Relaxed structures from a DFT study of the reaction BH3(g) → BH2* + H* (dissociative adsorption) at the two atoms of one dimer (bare Ge and bare Ge) on clean Ge0.875Sn0.125(001)-2×1, strained to the lattice of Ge (−1.9%)

They can include metastable forms and reference structures, such as a clean host or a free molecule. Learned potentials proposed many of the starting structures, and made any amorphous part.

A slab (BGe99H35Sn13), relaxed in r2SCAN+rVV10 with the first 64 atoms held:
148
Lattice="16.001 0 0 0 16.001 0 0 0 25" pbc="T T F"
H 14.001 0.708 6
H 14.001 3.292 6
H 14.001 4.708 6
H 14.001 7.292 6
H 2 0.843 6.119
H 6 0.843 6.119
H 10.001 0.843 6.119
H 2 3.157 6.119
H 6 3.157 6.119
H 10.001 3.157 6.119
H 2 4.844 6.119
H 6 4.844 6.119
H 10.001 4.844 6.119
H 2 7.157 6.119
H 6 7.157 6.119
H 10.001 7.157 6.119
H 2 8.844 6.119
H 6 8.844 6.119
H 10.001 8.844 6.119
H 14.001 8.844 6.119
H 2 11.157 6.119
H 6 11.157 6.119
H 10.001 11.157 6.119
H 14.001 11.157 6.119
H 2 12.844 6.119
H 6 12.844 6.119
H 10.001 12.844 6.119
H 14.001 12.844 6.119
H 2 15.158 6.119
H 6 15.158 6.119
H 10.001 15.158 6.119
H 14.001 15.158 6.119
Ge 2 2 7.136
Ge 6 2 7.136
Ge 10.001 2 7.136
Sn 14.001 2 7.136
Ge 2 6 7.136
Ge 6 6 7.136
Ge 10.001 6 7.136
Sn 14.001 6 7.136
Ge 2 10.001 7.136
Ge 6 10.001 7.136
Ge 10.001 10.001 7.136
Ge 14.001 10.001 7.136
Ge 2 14.001 7.136
Ge 6 14.001 7.136
Ge 10.001 14.001 7.136
Ge 14.001 14.001 7.136
Ge 0 2 8.596
Sn 4 2 8.596
Ge 8.001 2 8.596
Ge 12.001 2 8.596
Sn 0 6 8.596
Ge 4 6 8.596
Ge 8.001 6 8.596
Ge 12.001 6 8.596
Ge 0 10.001 8.596
Ge 4 10.001 8.596
Ge 8.001 10.001 8.596
Ge 12.001 10.001 8.596
Ge 0 14.001 8.596
Ge 4 14.001 8.596
Ge 8.001 14.001 8.596
Ge 12.001 14.001 8.596
Ge 8.018 0.005 10.028
Ge 12.044 0.004 10.034
Ge 15.941 0 10.006
Ge 7.833 4.003 9.986
Ge 12.05 3.98 9.992
Ge 4.046 7.999 10.023
Ge 11.986 8.007 10.003
Ge 4.019 12.007 9.999
Ge 7.98 12.006 10
Ge 12.05 11.997 10.002
Ge 15.974 12 10.021
Ge 15.958 3.899 10.122
Ge 3.956 4.1 10.114
Ge 0.114 8.108 10.081
Sn 8.004 7.99 10.207
Sn 4.085 15.906 10.285
Ge 10.029 11.962 11.326
Ge 1.995 12.024 11.388
Ge 10.033 15.941 11.384
Sn 9.938 3.941 11.471
Ge 13.954 3.866 11.532
Ge 1.943 4.011 11.478
Ge 2.091 8.044 11.453
Ge 14 12.043 11.529
Ge 6.001 12.087 11.483
Ge 1.842 15.997 11.496
Ge 14.006 15.998 11.543
Ge 5.923 4.038 11.571
Ge 10.165 8.016 11.604
Sn 14.036 8.099 11.597
Ge 5.883 7.94 11.667
Ge 6.222 15.998 11.732
Ge 10.021 13.926 12.719
Ge 2.044 10.057 12.85
Ge 1.942 14.001 12.843
Ge 1.922 1.994 12.86
Ge 1.961 6.029 12.86
Ge 10.094 10.096 12.865
Ge 9.984 1.798 12.956
Ge 5.917 2.055 13.039
Ge 10.051 6.023 12.989
Ge 14.005 14.009 12.983
Ge 13.959 1.949 13.062
Ge 5.898 5.969 13.126
Ge 14.042 10.177 13.146
Ge 6.068 13.968 13.097
Sn 14 5.873 13.215
Sn 6.033 10.073 13.183
Ge 11.925 14.135 14.301
Ge 3.865 1.89 14.382
Ge 0.018 2.126 14.446
Ge 0.135 10.172 14.441
Ge 0.02 13.856 14.418
Ge 8.191 13.853 14.368
Ge 3.914 14.074 14.368
Ge 11.915 1.823 14.477
Ge 3.849 6.139 14.464
Ge 11.992 10.034 14.479
Ge 8.294 10.306 14.531
Ge 0.186 5.836 14.603
Ge 3.843 9.893 14.596
Sn 7.937 2.19 14.729
Sn 8.052 5.924 14.689
Ge 11.853 6.017 14.669
Ge 2.988 3.993 15.222
Ge 0.997 8.021 15.291
Ge 2.93 12.022 15.263
Ge 11.036 12.1 15.303
Ge 9.069 15.937 15.277
Ge 0.856 15.984 15.258
Ge 10.947 3.899 15.43
Ge 8.983 8.218 15.545
Ge 11.459 8.102 15.897
Ge 0.666 3.922 16.137
Ge 3.352 7.981 16.124
Ge 0.555 12.033 16.089
Ge 11.485 15.898 16.056
Ge 8.682 12.154 16.159
Sn 3.418 15.975 16.263
Ge 8.692 4.032 16.485
H 8.867 8.361 17.247
B 10.195 8.306 17.583
H 10.341 9.386 18.074
H 10.212 7.299 18.228

A slab (BGe99H35Sn13), relaxed in r2SCAN+rVV10 with the first 64 atoms held:
148
Lattice="16.001 0 0 0 16.001 0 0 0 25" pbc="T T F"
H 14.001 0.708 6
H 14.001 3.292 6
H 14.001 4.708 6
H 14.001 7.292 6
H 2 0.843 6.119
H 6 0.843 6.119
H 10.001 0.843 6.119
H 2 3.157 6.119
H 6 3.157 6.119
H 10.001 3.157 6.119
H 2 4.844 6.119
H 6 4.844 6.119
H 10.001 4.844 6.119
H 2 7.157 6.119
H 6 7.157 6.119
H 10.001 7.157 6.119
H 2 8.844 6.119
H 6 8.844 6.119
H 10.001 8.844 6.119
H 14.001 8.844 6.119
H 2 11.157 6.119
H 6 11.157 6.119
H 10.001 11.157 6.119
H 14.001 11.157 6.119
H 2 12.844 6.119
H 6 12.844 6.119
H 10.001 12.844 6.119
H 14.001 12.844 6.119
H 2 15.158 6.119
H 6 15.158 6.119
H 10.001 15.158 6.119
H 14.001 15.158 6.119
Ge 2 2 7.136
Ge 6 2 7.136
Ge 10.001 2 7.136
Sn 14.001 2 7.136
Ge 2 6 7.136
Ge 6 6 7.136
Ge 10.001 6 7.136
Sn 14.001 6 7.136
Ge 2 10.001 7.136
Ge 6 10.001 7.136
Ge 10.001 10.001 7.136
Ge 14.001 10.001 7.136
Ge 2 14.001 7.136
Ge 6 14.001 7.136
Ge 10.001 14.001 7.136
Ge 14.001 14.001 7.136
Ge 0 2 8.596
Sn 4 2 8.596
Ge 8.001 2 8.596
Ge 12.001 2 8.596
Sn 0 6 8.596
Ge 4 6 8.596
Ge 8.001 6 8.596
Ge 12.001 6 8.596
Ge 0 10.001 8.596
Ge 4 10.001 8.596
Ge 8.001 10.001 8.596
Ge 12.001 10.001 8.596
Ge 0 14.001 8.596
Ge 4 14.001 8.596
Ge 8.001 14.001 8.596
Ge 12.001 14.001 8.596
Ge 8.014 0.005 10.026
Ge 12.045 0.004 10.033
Ge 15.938 0 10.006
Ge 7.833 4.003 9.988
Ge 12.045 3.98 9.995
Ge 4.048 7.999 10.022
Ge 11.981 8.008 9.995
Ge 4.019 12.007 9.998
Ge 7.978 12.006 10
Ge 12.045 11.995 10.005
Ge 15.974 12.001 10.018
Ge 15.96 3.898 10.121
Ge 3.96 4.101 10.116
Ge 0.116 8.108 10.084
Sn 8 7.989 10.211
Sn 4.082 15.907 10.284
Ge 10.022 11.956 11.333
Ge 1.994 12.025 11.386
Ge 10.031 15.936 11.377
Ge 14.003 -0.001 11.545
Sn 9.933 3.93 11.481
Ge 13.954 3.861 11.527
Ge 1.945 4.013 11.476
Ge 2.094 8.045 11.455
Ge 13.999 12.048 11.524
Ge 5.999 12.083 11.485
Ge 1.84 15.999 11.495
Ge 5.925 4.051 11.577
Ge 10.172 8.007 11.602
Sn 14.026 8.103 11.589
Ge 6.218 0 11.731
Ge 5.877 7.943 11.671
Ge 10.012 13.925 12.717
Ge 2.043 10.06 12.849
Ge 1.938 14.002 12.842
Ge 1.919 1.996 12.859
Ge 1.967 6.028 12.862
Ge 10.077 10.083 12.866
Ge 9.97 1.78 12.961
Ge 5.91 2.06 13.034
Ge 10.06 6.016 12.991
Ge 14.001 14.01 12.986
Ge 13.956 1.952 13.066
Ge 5.924 5.977 13.14
Ge 14.053 10.179 13.137
Ge 6.06 13.97 13.091
Sn 14.018 5.875 13.201
Sn 6.046 10.076 13.189
Ge 11.919 14.154 14.301
Ge 3.862 1.89 14.381
Ge 0.016 2.129 14.447
Ge 0.138 10.171 14.445
Ge 0.017 13.856 14.418
Ge 8.18 13.866 14.36
Ge 3.909 14.073 14.367
Ge 11.906 1.808 14.473
Ge 3.862 6.139 14.462
Ge 11.996 10.117 14.474
Ge 0.193 5.837 14.607
Ge 3.847 9.891 14.589
Ge 8.299 10.216 14.557
Sn 7.917 2.2 14.738
Ge 11.88 5.929 14.684
Sn 8.081 6.045 14.701
Ge 2.992 3.997 15.221
Ge 1.004 8.022 15.295
Ge 2.931 12.018 15.261
Ge 10.975 12.146 15.302
Ge 9.054 15.948 15.277
Ge 0.852 15.984 15.257
Ge 10.883 3.855 15.43
Ge 11.044 8.088 15.484
Ge 8.626 8.269 15.993
Ge 0.667 3.921 16.14
Ge 3.36 7.981 16.121
Ge 0.554 12.035 16.092
Ge 8.63 12.139 16.127
Ge 11.472 15.9 16.062
Sn 3.415 15.975 16.262
Ge 8.647 4.077 16.459
H 11.357 8.209 17.171
B 10.055 8.303 17.588
H 10.091 9.387 18.093
H 9.979 7.3 18.234

A slab (BGe99H35Sn13), relaxed in r2SCAN+rVV10 with the first 64 atoms held:
148
Lattice="16.001 0 0 0 16.001 0 0 0 25" pbc="T T F"
H 14.001 0.708 6
H 14.001 3.292 6
H 14.001 4.708 6
H 14.001 7.292 6
H 2 0.843 6.119
H 6 0.843 6.119
H 10.001 0.843 6.119
H 2 3.157 6.119
H 6 3.157 6.119
H 10.001 3.157 6.119
H 2 4.844 6.119
H 6 4.844 6.119
H 10.001 4.844 6.119
H 2 7.157 6.119
H 6 7.157 6.119
H 10.001 7.157 6.119
H 2 8.844 6.119
H 6 8.844 6.119
H 10.001 8.844 6.119
H 14.001 8.844 6.119
H 2 11.157 6.119
H 6 11.157 6.119
H 10.001 11.157 6.119
H 14.001 11.157 6.119
H 2 12.844 6.119
H 6 12.844 6.119
H 10.001 12.844 6.119
H 14.001 12.844 6.119
H 2 15.158 6.119
H 6 15.158 6.119
H 10.001 15.158 6.119
H 14.001 15.158 6.119
Ge 2 2 7.136
Ge 6 2 7.136
Ge 10.001 2 7.136
Sn 14.001 2 7.136
Ge 2 6 7.136
Ge 6 6 7.136
Ge 10.001 6 7.136
Sn 14.001 6 7.136
Ge 2 10.001 7.136
Ge 6 10.001 7.136
Ge 10.001 10.001 7.136
Ge 14.001 10.001 7.136
Ge 2 14.001 7.136
Ge 6 14.001 7.136
Ge 10.001 14.001 7.136
Ge 14.001 14.001 7.136
Ge 0 2 8.596
Sn 4 2 8.596
Ge 8.001 2 8.596
Ge 12.001 2 8.596
Sn 0 6 8.596
Ge 4 6 8.596
Ge 8.001 6 8.596
Ge 12.001 6 8.596
Ge 0 10.001 8.596
Ge 4 10.001 8.596
Ge 8.001 10.001 8.596
Ge 12.001 10.001 8.596
Ge 0 14.001 8.596
Ge 4 14.001 8.596
Ge 8.001 14.001 8.596
Ge 12.001 14.001 8.596
Ge 8.008 0.002 10.017
Ge 12.047 -0.001 10.027
Ge 15.94 -0.001 10.005
Ge 7.859 4.006 9.998
Ge 12.036 3.99 10.007
Ge 4.038 7.996 10.015
Ge 12.015 8.008 9.991
Ge 4.02 12.007 10
Ge 7.986 12.004 10.006
Ge 12.046 11.996 10.01
Ge 15.974 12 10.02
Ge 15.95 3.898 10.128
Ge 3.954 4.098 10.115
Ge 0.113 8.107 10.08
Sn 7.998 7.996 10.197
Sn 4.079 15.904 10.284
Ge 2.089 8.043 11.449
Ge 1.997 12.021 11.387
Ge 10.027 11.99 11.354
Ge 10.023 15.964 11.354
Ge 13.945 3.862 11.548
Ge 1.94 4.007 11.479
Sn 9.941 4.017 11.537
Ge 14.003 12.033 11.53
Ge 6.005 12.081 11.486
Ge 1.839 15.994 11.499
Ge 14.006 15.994 11.54
Ge 5.932 4.018 11.56
Ge 5.874 7.931 11.647
Ge 10.175 8.063 11.552
Sn 14.048 8.082 11.611
Ge 6.217 15.982 11.726
Ge 10.024 13.972 12.724
Ge 2.049 10.053 12.849
Ge 1.942 13.996 12.844
Ge 10.023 1.805 12.911
Ge 1.92 1.991 12.863
Ge 1.958 6.028 12.857
Ge 10.143 10.096 12.871
Ge 5.91 2.037 13.035
Ge 10.103 6.16 13.02
Ge 14.01 14.004 12.978
Ge 13.949 1.934 13.073
Ge 5.871 5.957 13.096
Ge 14.039 10.169 13.148
Ge 6.072 13.958 13.107
Sn 13.976 5.863 13.246
Sn 6.026 10.051 13.167
Ge 11.934 14.116 14.299
Ge 3.864 1.879 14.388
Ge 0.015 2.118 14.45
Ge 0.137 10.163 14.433
Ge 0.021 13.847 14.419
Ge 8.195 13.787 14.385
Ge 3.913 14.066 14.37
Ge 11.896 1.77 14.477
Ge 3.843 6.132 14.463
Ge 12.026 9.922 14.526
Ge 8.292 10.2 14.503
Ge 0.185 5.832 14.601
Ge 3.846 9.883 14.596
Sn 7.984 2.019 14.653
Sn 8.006 6.018 14.664
Ge 11.848 6.136 14.723
Ge 2.986 3.984 15.224
Ge 11.076 12.031 15.241
Ge 1.001 8.015 15.287
Ge 2.932 12.012 15.263
Ge 0.856 15.976 15.259
Ge 9.121 15.817 15.35
Ge 11.107 3.922 15.465
Ge 9.174 8.178 15.473
Ge 0.665 3.919 16.138
Ge 3.357 7.974 16.125
Ge 0.556 12.02 16.088
Ge 8.728 12.056 16.117
Ge 11.542 15.858 16.093
Ge 8.679 3.995 16.174
Ge 11.557 8.12 16.254
Sn 3.416 15.963 16.268
H 11.466 3.835 17.15
B 10.215 3.897 17.649
H 10.122 2.839 18.199
H 10.244 4.934 18.242
